Relaxed point defects in MgSiAl2P4 (I-42m)

Each is one defect in a periodic cell, named by the atoms that it adds and removes. Nearby atoms may have rearranged, and its site needn't be the most stable one. Unless it was free, the lattice is the bulk crystal's, which may come from another functional.

One interstitial P atom (Al12Mg6P25Si6, charge +2, atomic moments summing to 0.5 μB), relaxed in r2SCAN:
49
Lattice="2.7894 -8.3682 -5.322 2.7894 8.3682 -5.322 8.3682 -2.7894 5.322" pbc="T T T"
Al 5.512 -2.788 -7.896
Al 8.349 -0.027 -7.921
P 4.484 1.106 -6.743
P 6.892 -1.333 -6.586
P 4.268 -4.278 -6.541
Si 5.598 -5.56 -5.265
Mg 13.911 -2.752 -5.273
Si 5.634 -0.051 -5.254
Si 11.133 0.007 -5.266
Si 5.525 5.587 -5.347
Mg 2.787 -2.777 -5.175
Mg 8.349 -2.783 -5.18
P 4.346 -6.888 -3.978
P 12.423 -4.315 -3.978
P 6.858 1.333 -3.97
P 4.193 4.301 -3.983
P 6.844 -4.297 -3.882
P 4.314 -1.253 -3.908
P 9.907 -1.253 -3.81
Al 2.928 -5.636 -2.638
Al 8.324 -5.589 -2.57
Al 11.202 -2.917 -2.593
Al 5.564 -2.782 -2.602
Al 8.236 0.014 -2.63
Al 2.85 0.067 -2.624
Al 5.535 2.787 -2.647
Al 8.332 5.63 -2.609
Mg 11.2 -0.023 -1.823
P 9.624 -9.614 -1.289
P 7.048 -7.099 -1.26
P 4.056 -4.058 -1.296
P 9.651 -4.098 -1.255
P 7.055 -1.485 -1.276
P 1.501 -1.427 -1.323
P 4.087 1.55 -1.286
P 9.456 1.721 -1.348
P 6.999 4.15 -1.318
Mg 5.6 -5.521 0.044
Si 8.395 -2.735 -0.003
Mg 5.516 -0.006 0.074
Si 8.202 2.888 0.098
P 10.518 0.617 0.559
P 7.093 -3.959 1.374
P 3.993 -1.552 1.377
P 9.654 -1.425 1.388
P 7.017 1.523 1.406
P 9.606 -7.118 1.494
Al 8.371 -5.419 2.672
Al 8.348 0.082 2.737

One interstitial P atom (Al12Mg6P25Si6, charge -2, atomic moments summing to 0.4 μB), loosely relaxed in r2SCAN:
49
Lattice="2.7894 -8.3682 -5.322 2.7894 8.3682 -5.322 8.3682 -2.7894 5.322" pbc="T T T"
Al 5.588 -2.826 -8.012
Al 8.372 -0.065 -7.976
Al 5.582 2.716 -7.998
P 4.343 -4.386 -6.753
P 6.855 -1.323 -6.651
P 4.25 1.257 -6.653
Si 5.564 -5.654 -5.36
Si 5.561 -0.026 -5.319
Si 11.163 -0.033 -5.328
Si 5.614 5.534 -5.314
Mg 8.372 -2.817 -5.248
Mg 8.34 2.773 -5.132
P 4.275 -1.374 -4.053
P 4.293 -6.946 -4.004
P 6.759 -4.32 -4.003
P 12.444 -4.338 -4.002
P 4.288 4.26 -4.012
P 9.885 -1.269 -3.926
P 6.802 1.232 -3.92
P 9.669 -6.546 -3.58
Al 5.499 -2.877 -2.688
Al 11.137 -2.845 -2.682
Al 2.905 -0.076 -2.655
Al 5.547 2.768 -2.635
Al 8.394 5.515 -2.628
Al 8.399 0.07 -2.521
Al 8.067 -5.475 -2.43
P 9.829 1.821 -1.729
P 9.656 -9.641 -1.396
P 7 -1.587 -1.428
P 4.067 -4.165 -1.31
P 9.569 -4.024 -1.326
P 1.616 -1.527 -1.346
P 4.14 1.44 -1.283
P 7.064 4.037 -1.312
P 6.942 -7.133 -1.194
Mg 11.177 -5.611 -0.235
Mg 11.026 0.095 -0.113
Si 8.375 -2.697 -0.006
P 8.409 0.539 0.042
Si 8.338 2.7 0.02
Mg 5.758 0.075 0.134
P 9.806 -7.134 1.19
P 7.162 -4.025 1.316
P 4.133 -1.542 1.342
P 9.758 -1.595 1.419
Al 8.652 -5.494 2.422
Al 8.332 0.061 2.497
Mg 8.351 -2.849 5.234

One interstitial Al atom (Al13Mg6P24Si6, charge +3), relaxed in r2SCAN:
49
Lattice="2.7894 -8.3682 -5.322 2.7894 8.3682 -5.322 8.3682 -2.7894 5.322" pbc="T T T"
Al 5.578 -2.788 -8.003
Al 8.211 -0.004 -7.973
Al 5.573 2.784 -7.97
P 4.307 1.283 -6.668
P 4.328 -4.253 -6.619
P 6.824 -1.303 -6.644
Si 5.594 -5.577 -5.325
Mg 2.809 -2.773 -5.276
Mg 8.349 -2.788 -5.323
Si 5.566 0.007 -5.326
Mg 2.832 2.81 -5.332
Mg 8.31 2.851 -5.301
Mg 2.806 8.281 -5.276
Si 11.153 -0.006 -5.189
P 4.27 -6.843 -4.015
P 6.857 -4.301 -3.982
P 12.376 -4.339 -3.977
P 4.311 -1.255 -3.97
P 9.858 -1.311 -3.964
P 6.877 1.271 -4.008
P 4.343 4.357 -4
Al 8.366 -8.372 -2.853
Al 5.586 -2.776 -2.698
Al 2.787 0.013 -2.698
Al 8.37 0.001 -2.678
Al 5.578 2.781 -2.727
Al 8.389 -5.42 -2.623
Al 11.164 -2.783 -2.638
Al 11.152 2.782 -2.644
Al 8.351 5.421 -2.646
P 4.088 -4.047 -1.378
P 1.512 -1.481 -1.37
P 7.128 -1.549 -1.387
P 4.032 1.559 -1.405
P 9.626 -9.631 -1.339
P 7.111 -7.11 -1.342
P 9.69 -4.04 -1.277
P 9.648 1.486 -1.343
P 7.029 4.025 -1.323
Mg 5.574 0.003 -0.332
Si 2.772 -2.797 -0.098
Si 8.377 2.777 -0.064
Si 8.374 -2.767 0.012
P 7.108 -4.083 1.33
P 9.666 -1.487 1.32
P 9.661 -7.072 1.37
P 4.087 -1.493 1.389
P 7.069 1.492 1.412
Al 8.527 0.012 2.696

One interstitial Al atom (Al13Mg6P24Si6, charge +2, atomic moments summing to 0.4 μB), relaxed in r2SCAN:
49
Lattice="2.7894 -8.3682 -5.322 2.7894 8.3682 -5.322 8.3682 -2.7894 5.322" pbc="T T T"
Al 5.579 -2.79 -7.998
Al 8.251 -0.008 -7.983
Al 5.579 2.778 -7.968
P 4.306 1.28 -6.661
P 4.314 -4.272 -6.645
P 6.836 -1.296 -6.646
Si 5.584 -5.578 -5.334
Mg 2.805 -2.781 -5.305
Mg 8.362 -2.788 -5.327
Si 5.568 0.002 -5.318
Mg 2.808 2.805 -5.341
Mg 8.297 2.844 -5.264
Mg 2.833 8.297 -5.261
Si 11.157 -0.007 -5.182
P 4.289 -6.84 -3.995
P 6.852 -4.297 -3.998
P 12.417 -4.308 -3.972
P 4.302 -1.272 -3.974
P 9.859 -1.306 -3.95
P 6.856 1.269 -3.978
P 4.307 4.326 -3.999
Al 8.365 -8.364 -2.785
Al 8.372 -5.466 -2.652
Al 5.575 -2.792 -2.689
Al 2.782 0.004 -2.694
Al 8.372 0.008 -2.665
Al 5.569 2.798 -2.703
Al 8.361 5.47 -2.671
Al 11.168 -2.789 -2.64
P 4.075 -4.061 -1.361
P 1.509 -1.494 -1.365
P 7.119 -1.546 -1.394
P 9.657 1.51 -1.356
P 4.033 1.553 -1.404
P 9.659 -9.653 -1.299
P 7.075 -7.084 -1.288
P 9.674 -4.06 -1.309
P 7.06 4.056 -1.343
Mg 5.583 0.014 -0.287
Si 2.754 -2.814 -0.071
Si 8.409 2.818 -0.058
Si 8.371 -2.78 -0.009
P 7.107 -4.074 1.324
P 4.117 -1.458 1.32
P 9.661 -1.504 1.312
P 7.043 1.472 1.343
P 9.677 -7.072 1.368
Al 8.368 -5.579 2.662
Al 8.486 0.006 2.66

One interstitial Si atom (Al12Mg6P24Si7, charge +4), relaxed in r2SCAN:
49
Lattice="2.7894 -8.3682 -5.322 2.7894 8.3682 -5.322 8.3682 -2.7894 5.322" pbc="T T T"
Al 5.578 -2.787 -8.005
Al 8.16 -0.01 -7.979
Al 5.563 2.78 -7.983
P 4.309 1.289 -6.671
P 4.347 -4.239 -6.599
P 6.809 -1.309 -6.639
Si 5.607 -5.573 -5.319
Mg 2.82 -2.765 -5.26
Mg 8.34 -2.794 -5.33
Si 5.562 0.013 -5.329
Mg 2.849 2.819 -5.326
Mg 2.795 8.245 -5.275
Si 11.141 -0.012 -5.164
P 4.251 -6.843 -4.042
P 12.342 -4.362 -3.967
P 6.86 -4.3 -3.97
P 9.846 -1.325 -3.965
P 4.319 -1.24 -3.963
P 6.898 1.268 -4.03
P 4.376 4.38 -3.989
Si 8.364 -8.378 -2.884
Al 5.594 -2.758 -2.701
Al 2.795 0.02 -2.695
Al 8.367 -0.005 -2.678
Al 5.592 2.762 -2.739
Al 11.147 2.774 -2.651
Al 8.401 -5.372 -2.602
Al 11.156 -2.773 -2.626
Al 8.341 5.372 -2.645
P 9.569 -9.583 -1.4
P 7.155 -7.168 -1.414
P 4.09 -4.043 -1.409
P 1.505 -1.478 -1.386
P 7.127 -1.541 -1.368
P 4.043 1.559 -1.394
P 9.653 1.471 -1.346
P 7.013 4.004 -1.316
P 9.703 -4.024 -1.248
Mg 5.573 0.003 -0.32
Si 2.757 -2.815 -0.147
Si 8.384 2.769 -0.093
Mg 5.507 -5.494 0.006
Si 8.382 -2.749 0.025
P 7.115 -4.087 1.318
P 9.675 -1.474 1.331
P 9.657 -7.07 1.362
P 4.088 -1.493 1.453
P 7.069 1.493 1.499
Al 8.57 0.021 2.722

One interstitial Si atom (Al12Mg6P24Si7, charge +3, atomic moments summing to 0.5 μB), relaxed in r2SCAN:
49
Lattice="2.7894 -8.3682 -5.322 2.7894 8.3682 -5.322 8.3682 -2.7894 5.322" pbc="T T T"
Al 5.578 -2.788 -8.003
Al 8.209 -0.009 -7.991
Al 5.573 2.78 -7.969
P 4.309 1.283 -6.664
P 4.324 -4.256 -6.629
P 6.826 -1.302 -6.648
Si 5.593 -5.573 -5.333
Mg 2.809 -2.775 -5.285
Mg 8.352 -2.788 -5.331
Si 5.566 0.004 -5.325
Mg 2.824 2.806 -5.334
Mg 8.3 2.853 -5.29
Mg 2.817 8.281 -5.269
Si 11.15 -0.007 -5.162
P 4.273 -6.836 -4.016
P 6.85 -4.293 -3.99
P 12.386 -4.326 -3.973
P 4.309 -1.26 -3.972
P 9.85 -1.313 -3.953
P 6.873 1.268 -4.003
P 4.33 4.343 -3.994
Si 8.364 -8.371 -2.82
Al 5.582 -2.774 -2.693
Al 2.793 0.009 -2.692
Al 8.365 0.005 -2.668
Al 5.577 2.78 -2.719
Al 8.353 5.422 -2.668
Al 8.385 -5.417 -2.643
Al 11.165 -2.781 -2.633
Al 11.153 2.782 -2.646
P 7.118 -7.127 -1.351
P 4.083 -4.049 -1.375
P 1.512 -1.486 -1.369
P 7.121 -1.542 -1.381
P 4.041 1.553 -1.397
P 9.613 -9.615 -1.348
P 9.687 -4.047 -1.287
P 9.65 1.491 -1.344
P 7.038 4.033 -1.331
Mg 5.582 0.011 -0.286
Si 2.754 -2.815 -0.092
Si 8.395 2.799 -0.065
Si 8.376 -2.77 0.003
P 7.114 -4.087 1.32
P 9.67 -1.499 1.319
P 9.67 -7.068 1.374
P 4.115 -1.466 1.373
P 7.048 1.472 1.402
Al 8.529 0.011 2.677

P in place of one Mg atom (Al12Mg5P25Si6, charge +3), loosely relaxed in r2SCAN:
48
Lattice="2.7894 -8.3682 -5.322 2.7894 8.3682 -5.322 8.3682 -2.7894 5.322" pbc="T T T"
P 5.576 0.008 -10.629
Al 5.651 -2.776 -7.952
Al 5.478 2.794 -7.958
Al 8.37 -0.113 -7.937
P 4.281 -4.268 -6.683
P 6.849 -1.302 -6.581
P 4.285 1.278 -6.636
Si 5.547 -5.604 -5.414
Si 5.548 0.006 -5.288
Mg 2.799 2.82 -5.326
Mg 8.285 -2.887 -5.234
Si 11.155 -0.049 -5.237
Si 5.569 5.598 -5.229
P 4.169 -6.986 -4.072
P 12.577 -4.173 -4.086
P 4.249 -1.281 -3.965
P 9.836 -1.314 -3.976
P 6.866 1.299 -4.013
P 4.296 4.306 -3.954
P 6.706 -4.438 -3.886
Al 8.391 -5.599 -2.666
Al 11.157 -2.724 -2.651
Al 8.343 0.01 -2.684
Al 2.787 0.076 -2.681
Al 5.601 2.784 -2.676
Al 11.085 2.807 -2.7
Al 8.377 5.493 -2.687
Al 5.532 -2.759 -2.647
P 7.175 -7.189 -1.387
P 9.669 -4.078 -1.386
P 3.973 -4.002 -1.368
P 7.085 -1.506 -1.368
P 9.668 1.504 -1.374
P 4.09 1.505 -1.344
P 7.066 4.085 -1.326
P 9.794 -9.776 -1.248
P 1.376 -1.364 -1.224
Mg 5.579 -5.592 -0.082
Si 8.386 -2.778 -0.057
Si 8.413 2.808 -0.099
Mg 11.139 -5.57 -0.009
Mg 5.65 0.048 -0.004
P 9.64 -7.068 1.347
P 7.089 -4.074 1.26
P 4.128 -1.482 1.349
P 9.659 -1.506 1.292
P 7.191 1.586 1.359
Al 8.462 0.001 2.616

P in place of one Mg atom (Al12Mg5P25Si6, charge +1), relaxed in r2SCAN:
48
Lattice="2.7894 -8.3682 -5.322 2.7894 8.3682 -5.322 8.3682 -2.7894 5.322" pbc="T T T"
Al 5.663 -2.757 -8.015
Al 8.328 -0.069 -8.033
Al 5.488 2.749 -8.024
P 4.296 -4.266 -6.732
P 6.861 -1.277 -6.631
P 4.271 1.286 -6.629
Si 5.516 -5.624 -5.428
Mg 8.328 -2.83 -5.292
Si 5.558 -0.004 -5.302
Si 11.038 0.101 -5.314
Mg 2.782 2.789 -5.254
Mg 8.375 2.788 -5.262
Si 5.697 5.476 -5.302
P 4.111 -7.021 -4.14
P 12.596 -4.139 -4.083
P 6.757 -4.385 -4.009
P 4.269 -1.306 -3.983
P 9.829 -1.253 -3.984
P 6.849 1.262 -3.954
P 4.352 4.28 -3.962
Al 8.341 -5.565 -2.687
Al 5.561 -2.817 -2.671
Al 11.165 -2.714 -2.691
Al 2.791 -0.032 -2.632
Al 8.342 -0.01 -2.629
Al 5.598 2.774 -2.637
Al 11.19 2.81 -2.598
P 6.995 -7.042 -1.411
P 4.106 -4.175 -1.391
P 9.652 -4.056 -1.395
P 7.07 -1.537 -1.329
P 4.08 1.481 -1.342
P 9.673 1.5 -1.327
P 7.101 4.092 -1.33
P 9.6 -9.54 -1.21
P 1.601 -1.568 -1.189
Si 8.431 2.838 -0.053
Mg 11.138 -5.579 -0.041
Si 8.378 -2.798 0.004
Mg 5.629 0.029 0.021
P 9.611 -7.044 1.334
P 4.132 -1.529 1.348
P 7.119 -4.062 1.395
P 9.633 -1.529 1.387
P 7.159 1.596 1.351
Al 5.621 -2.759 2.716
Al 8.352 0.011 2.669
P 8.359 -2.804 5.138

P in place of one Mg atom (Al12Mg5P25Si6, charge +2, atomic moments summing to 0.5 μB), relaxed in r2SCAN:
48
Lattice="2.7894 -8.3682 -5.322 2.7894 8.3682 -5.322 8.3682 -2.7894 5.322" pbc="T T T"
Al 5.657 -2.768 -7.98
Al 8.349 -0.088 -7.983
Al 5.484 2.772 -7.988
P 4.287 -4.268 -6.705
P 6.854 -1.287 -6.606
P 4.281 1.282 -6.629
Si 5.531 -5.615 -5.418
Mg 8.31 -2.855 -5.267
Si 5.554 0.002 -5.291
Si 11.091 0.028 -5.277
Mg 2.787 2.8 -5.289
Si 5.632 5.532 -5.268
P 4.142 -7.002 -4.096
P 12.59 -4.155 -4.08
P 6.738 -4.405 -3.955
P 4.261 -1.296 -3.972
P 9.833 -1.285 -3.979
P 6.857 1.281 -3.978
P 4.321 4.291 -3.958
Al 8.365 -5.58 -2.678
Al 5.55 -2.791 -2.66
Al 11.163 -2.719 -2.668
Al 2.79 0.021 -2.658
Al 8.345 0.001 -2.654
Al 5.599 2.78 -2.653
Al 11.136 2.806 -2.652
Al 8.39 5.55 -2.653
P 7.079 -7.109 -1.396
P 4.044 -4.094 -1.378
P 9.66 -4.067 -1.391
P 7.078 -1.521 -1.35
P 4.084 1.492 -1.343
P 9.673 1.503 -1.35
P 7.085 4.09 -1.329
P 9.669 -9.639 -1.243
P 1.508 -1.489 -1.22
Si 8.426 2.827 -0.075
Mg 5.579 -5.588 -0.012
Mg 11.139 -5.574 -0.024
Si 8.382 -2.787 -0.027
Mg 5.641 0.04 0.008
P 9.626 -7.059 1.338
P 7.105 -4.069 1.326
P 4.125 -1.504 1.344
P 9.643 -1.519 1.345
P 7.177 1.594 1.354
Al 8.402 0.006 2.644
P 8.37 -2.792 5.24

Mg in place of one P atom (Al12Mg7P23Si6, charge +1), relaxed in r2SCAN:
48
Lattice="2.7894 -8.3682 -5.322 2.7894 8.3682 -5.322 8.3682 -2.7894 5.322" pbc="T T T"
Al 5.572 -2.731 -8.088
Al 8.419 -0.327 -7.744
Al 5.253 2.816 -7.72
P 4.261 -4.231 -6.885
P 6.802 -1.424 -6.527
P 4.166 1.188 -6.509
Si 5.385 -5.727 -5.678
Si 5.562 -0.048 -5.255
Si 11.174 -0.005 -5.257
Mg 8.378 -2.878 -5.213
Mg 2.742 2.831 -5.202
Mg 8.393 2.767 -5.213
Mg 3.198 -7.93 -5.096
P 6.71 -4.46 -4.084
P 12.55 -4.127 -4.075
P 4.247 -1.353 -4.01
P 6.876 1.238 -3.965
P 4.358 4.353 -4
P 9.878 -1.284 -3.937
Mg 5.081 -6.091 -3.102
Al 8.335 -5.635 -2.739
Al 5.556 -2.833 -2.725
Al 11.139 -2.848 -2.665
Al 2.788 -0.013 -2.723
Al 5.649 2.837 -2.713
Al 8.379 -0.004 -2.62
P 4.118 1.528 -1.537
P 9.585 -4.133 -1.392
P 7.054 -1.558 -1.381
P 7.066 -7.129 -1.338
P 4.07 -4.121 -1.332
P 9.676 1.535 -1.318
P 7.115 4.124 -1.346
P 9.745 -9.589 -1.247
P 1.548 -1.395 -1.237
Mg 11.152 -5.634 -0.093
Mg 5.574 0.063 -0.112
Si 8.347 -2.818 -0.037
Si 2.837 -2.737 0.017
Si 8.436 2.883 -0.02
P 7.091 1.564 1.238
P 4.159 -1.47 1.341
P 9.587 -1.535 1.322
P 9.652 -7.046 1.385
P 7.104 -4.061 1.371
Al 8.304 0.034 2.574
Al 5.671 -2.741 2.734
Al 8.395 -5.494 2.755

Mg in place of one P atom (Al12Mg7P23Si6, charge +3), loosely relaxed in r2SCAN:
48
Lattice="2.7894 -8.3682 -5.322 2.7894 8.3682 -5.322 8.3682 -2.7894 5.322" pbc="T T T"
Al 5.553 -2.833 -8.069
Al 8.604 -0.467 -7.774
Al 5.088 3.037 -7.761
P 4.247 -4.326 -6.766
P 6.793 -1.34 -6.678
P 4.236 1.207 -6.686
Si 5.543 -5.614 -5.526
Mg 8.381 -2.826 -5.324
Si 5.571 -0.001 -5.32
Si 11.125 -0.02 -5.314
Si 5.559 5.557 -5.309
Mg 2.899 -8.257 -5.234
Mg 8.359 2.774 -5.18
P 6.787 -4.364 -4.062
P 4.254 -1.303 -4.063
P 12.467 -4.272 -4.029
P 9.85 -1.277 -3.997
P 6.842 1.243 -3.976
P 4.307 4.26 -4.013
Mg 5.155 -5.989 -2.906
Al 8.403 -5.608 -2.766
Al 5.556 -2.752 -2.754
Al 11.106 -2.841 -2.729
Al 2.767 -0.03 -2.73
Al 8.356 -0.015 -2.659
Al 5.589 2.781 -2.68
Al 11.118 2.862 -2.617
Al 8.436 5.54 -2.615
P 7.037 -7.092 -1.419
P 4.059 -4.124 -1.412
P 9.596 -4.102 -1.416
P 7.061 -1.55 -1.398
P 4.06 1.464 -1.427
P 9.654 1.5 -1.365
P 7.086 4.06 -1.358
P 9.673 -9.617 -1.301
P 1.537 -1.48 -1.299
Mg 11.158 -5.572 -0.124
Si 8.343 -2.816 -0.064
Mg 5.607 0.02 -0.091
Mg 11.091 -0.025 0.024
Si 8.392 2.794 -0.043
P 9.565 -6.968 1.25
P 7.094 -4.06 1.324
P 4.189 -1.586 1.254
P 9.603 -1.561 1.302
P 7.1 1.501 1.263
Al 8.33 -0.029 2.58

Mg in place of one P atom (Al12Mg7P23Si6, charge +5), loosely relaxed in r2SCAN:
48
Lattice="2.7894 -8.3682 -5.322 2.7894 8.3682 -5.322 8.3682 -2.7894 5.322" pbc="T T T"
Al 5.579 -2.816 -8.1
Al 5.046 3.201 -7.682
Al 8.715 -0.579 -7.61
P 4.216 -4.305 -6.783
P 4.385 1.189 -6.824
P 6.809 -1.379 -6.647
Si 5.811 -5.353 -5.821
Mg 8.36 -2.883 -5.252
Si 11.129 -0.051 -5.263
Si 5.614 0.011 -5.318
Si 5.528 5.575 -5.26
Mg 8.409 2.825 -5.032
P 4.255 -1.26 -4.088
P 6.652 -4.496 -3.978
P 12.392 -4.346 -3.992
P 9.835 -1.302 -3.983
P 6.855 1.252 -3.97
P 4.28 4.231 -4.028
Al 8.436 -5.663 -2.752
Al 2.737 -0.014 -2.788
Al 11.1 -2.842 -2.732
Al 5.512 -2.691 -2.745
Al 8.365 -0.005 -2.659
Al 5.626 2.803 -2.705
Al 8.403 5.557 -2.619
Mg 5.1 -5.985 -2.546
P 4.081 1.427 -1.458
P 7.048 -7.076 -1.357
P 9.583 -4.097 -1.43
P 7.065 -1.542 -1.431
P 9.655 1.509 -1.382
P 9.646 -9.583 -1.333
P 4.086 -4.048 -1.336
P 1.565 -1.492 -1.334
P 7.072 4.063 -1.331
Mg 10.954 5.392 -0.186
Mg 11.146 -5.521 -0.116
Si 8.342 -2.797 -0.094
Mg 5.621 -0.017 -0.08
Mg 11.127 -0.029 -0.079
Si 8.359 2.745 -0.048
P 9.558 -6.943 1.233
P 9.643 -1.535 1.219
P 4.166 -1.559 1.269
P 7.089 1.45 1.257
P 7.134 -3.989 1.369
Al 8.35 -0.067 2.527
Al 8.332 -5.505 2.682

Mg in place of one P atom (Al12Mg7P23Si6, charge -1), loosely relaxed in r2SCAN:
48
Lattice="2.7894 -8.3682 -5.322 2.7894 8.3682 -5.322 8.3682 -2.7894 5.322" pbc="T T T"
Al 5.583 -2.713 -8.055
Al 8.321 -0.266 -8.054
Al 5.317 2.72 -8.025
P 4.278 -4.236 -6.863
P 6.847 -1.395 -6.556
P 4.178 1.238 -6.532
Si 5.404 -5.749 -5.66
Si 5.566 -0.037 -5.312
Si 11.142 0.031 -5.268
Mg 8.39 2.779 -5.287
Mg 8.354 -2.861 -5.221
Mg 2.768 2.828 -5.217
Mg 3.364 -7.783 -4.867
P 6.718 -4.461 -4.065
P 12.55 -4.123 -4.05
P 4.261 -1.341 -4.023
P 6.888 1.247 -3.991
P 4.357 4.363 -3.995
P 9.87 -1.287 -3.933
Mg 5.034 -6.125 -3.161
Al 8.302 -5.653 -2.696
Al 5.528 -2.856 -2.712
Al 2.792 -0.022 -2.707
Al 5.662 2.84 -2.727
Al 11.149 -2.831 -2.635
Al 8.375 0.002 -2.624
Al 11.174 2.899 -2.533
P 4.148 1.527 -1.54
P 7.017 -7.189 -1.393
P 4.001 -4.151 -1.395
P 9.585 -4.133 -1.371
P 7.051 -1.558 -1.376
P 9.657 1.545 -1.288
P 7.118 4.109 -1.315
P 9.779 -9.606 -1.173
P 1.548 -1.359 -1.185
Mg 5.549 0.036 -0.068
Mg 11.135 -5.67 -0.046
Si 2.877 -2.756 0.009
Si 8.341 -2.818 -0.014
Si 8.424 2.875 0.036
P 9.592 -1.526 1.333
P 7.076 1.547 1.284
P 9.537 -6.986 1.406
P 7.093 -4.068 1.382
P 4.228 -1.57 1.363
Al 8.302 0.018 2.621
Al 5.698 -2.753 2.776

Mg in place of one P atom (Al12Mg7P23Si6, charge -3), loosely relaxed in r2SCAN:
48
Lattice="2.7894 -8.3682 -5.322 2.7894 8.3682 -5.322 8.3682 -2.7894 5.322" pbc="T T T"
Al 5.566 -2.718 -8.09
Al 8.273 -0.233 -8.077
Al 5.34 2.65 -8.052
P 4.256 -4.255 -6.894
P 6.824 -1.404 -6.581
P 4.158 1.214 -6.544
Si 5.363 -5.798 -5.698
Mg 8.348 2.732 -5.383
Mg 8.348 -2.863 -5.264
Si 5.566 -0.045 -5.337
Mg 2.759 2.822 -5.247
Mg 3.382 -7.762 -4.85
P 6.724 -4.467 -4.107
P 12.513 -4.157 -4.081
P 4.248 -1.355 -4.026
P 9.886 -1.305 -3.959
P 6.879 1.233 -4.02
P 4.348 4.377 -4.023
Mg 5.06 -6.091 -3.129
Al 5.643 2.829 -2.781
Al 8.267 -5.69 -2.706
Al 5.496 -2.899 -2.724
Al 11.143 -2.857 -2.658
Al 2.734 -0.04 -2.733
Al 8.368 -0.018 -2.672
P 4.126 1.505 -1.582
P 7.026 -7.235 -1.37
P 3.968 -4.165 -1.374
P 9.578 -4.163 -1.399
P 7.033 -1.57 -1.417
P 7.104 4.093 -1.358
P 9.644 1.531 -1.326
P 9.821 -9.688 -1.171
P 1.457 -1.306 -1.182
Mg 11.127 -5.687 -0.052
Si 8.312 -2.848 -0.066
Mg 5.527 0.014 -0.1
Si 8.411 -8.369 0.025
Si 2.848 -2.705 -0.036
Si 8.397 2.851 0.002
P 7.061 -4.101 1.31
P 9.568 -1.542 1.28
P 7.05 1.516 1.268
P 9.551 -7.006 1.429
P 4.209 -1.562 1.373
Al 8.285 -0.032 2.602
Al 5.713 -2.782 2.732
Al 8.358 -5.447 2.753

Mg in place of one P atom (Al12Mg7P23Si6, charge +2, atomic moments summing to 0.4 μB), loosely relaxed in r2SCAN:
48
Lattice="2.7894 -8.3682 -5.322 2.7894 8.3682 -5.322 8.3682 -2.7894 5.322" pbc="T T T"
Al 5.556 -2.787 -8.09
Al 8.47 -0.389 -7.8
Al 5.162 2.915 -7.761
P 4.241 -4.28 -6.845
P 6.792 -1.407 -6.598
P 4.192 1.185 -6.605
Si 5.481 -5.641 -5.62
Mg 8.386 -2.86 -5.276
Si 5.562 -0.037 -5.299
Si 11.142 -0.02 -5.302
Mg 8.374 2.755 -5.217
Mg 3.049 -8.098 -5.142
P 6.747 -4.417 -4.082
P 12.506 -4.204 -4.063
P 4.242 -1.334 -4.046
P 9.862 -1.288 -3.976
P 6.853 1.233 -3.985
P 4.324 4.298 -4.02
Mg 5.107 -6.059 -3.026
Al 8.361 -5.637 -2.761
Al 5.548 -2.8 -2.753
Al 11.114 -2.856 -2.708
Al 2.767 -0.029 -2.737
Al 8.362 -0.016 -2.655
Al 5.615 2.804 -2.713
Al 11.144 2.862 -2.603
P 4.081 1.492 -1.497
P 7.042 -7.129 -1.397
P 4.061 -4.138 -1.39
P 9.578 -4.126 -1.415
P 7.05 -1.56 -1.405
P 9.656 1.511 -1.354
P 7.098 4.08 -1.364
P 9.708 -9.616 -1.282
P 1.534 -1.444 -1.275
Mg 11.146 -5.607 -0.119
Si 8.332 -2.825 -0.063
Mg 5.58 0.032 -0.114
Si 2.798 -2.787 -0.001
Si 8.409 2.83 -0.039
Mg 11.093 0.002 0.058
P 7.088 1.521 1.238
P 9.602 -7.015 1.303
P 7.088 -4.071 1.335
P 9.589 -1.559 1.296
P 4.162 -1.536 1.284
Al 8.309 -0.011 2.562
Al 5.65 -2.79 2.707

Mg in place of one P atom (Al12Mg7P23Si6, charge +4, atomic moments summing to 0.3 μB), relaxed in r2SCAN:
48
Lattice="2.7894 -8.3682 -5.322 2.7894 8.3682 -5.322 8.3682 -2.7894 5.322" pbc="T T T"
Al 5.569 -2.818 -8.081
Al 8.627 -0.491 -7.723
Al 5.073 3.077 -7.73
P 4.228 -4.311 -6.775
P 6.799 -1.357 -6.659
P 4.271 1.201 -6.717
Si 5.724 -5.435 -5.679
Mg 8.405 -2.814 -5.31
Si 5.581 0.003 -5.323
Si 11.128 -0.018 -5.296
Si 5.553 5.552 -5.301
Mg 8.363 2.788 -5.151
P 4.254 -1.282 -4.063
P 6.788 -4.362 -4.03
P 12.415 -4.317 -4.002
P 9.853 -1.271 -3.982
P 6.846 1.24 -3.976
P 4.301 4.248 -4.014
Mg 5.189 -5.954 -2.857
Al 8.43 -5.63 -2.745
Al 11.101 -2.836 -2.719
Al 5.536 -2.713 -2.738
Al 2.743 -0.032 -2.746
Al 8.358 -0.011 -2.65
Al 5.613 2.788 -2.693
Al 11.112 2.849 -2.63
Al 8.411 5.542 -2.619
P 7.033 -7.079 -1.395
P 4.074 -4.111 -1.395
P 9.592 -4.095 -1.409
P 7.064 -1.546 -1.396
P 4.074 1.438 -1.433
P 9.655 1.496 -1.363
P 9.649 -9.606 -1.316
P 1.541 -1.501 -1.317
P 7.078 4.055 -1.343
Mg 11.157 -5.546 -0.109
Si 8.332 -2.819 -0.061
Mg 5.613 -0.004 -0.069
Mg 11.103 -0.037 0.001
Si 8.374 2.764 -0.042
Mg 11.087 5.518 -0.048
P 9.572 -6.961 1.247
P 7.091 -4.047 1.345
P 4.169 -1.583 1.262
P 9.609 -1.561 1.284
P 7.093 1.476 1.269
Al 8.33 -0.055 2.563
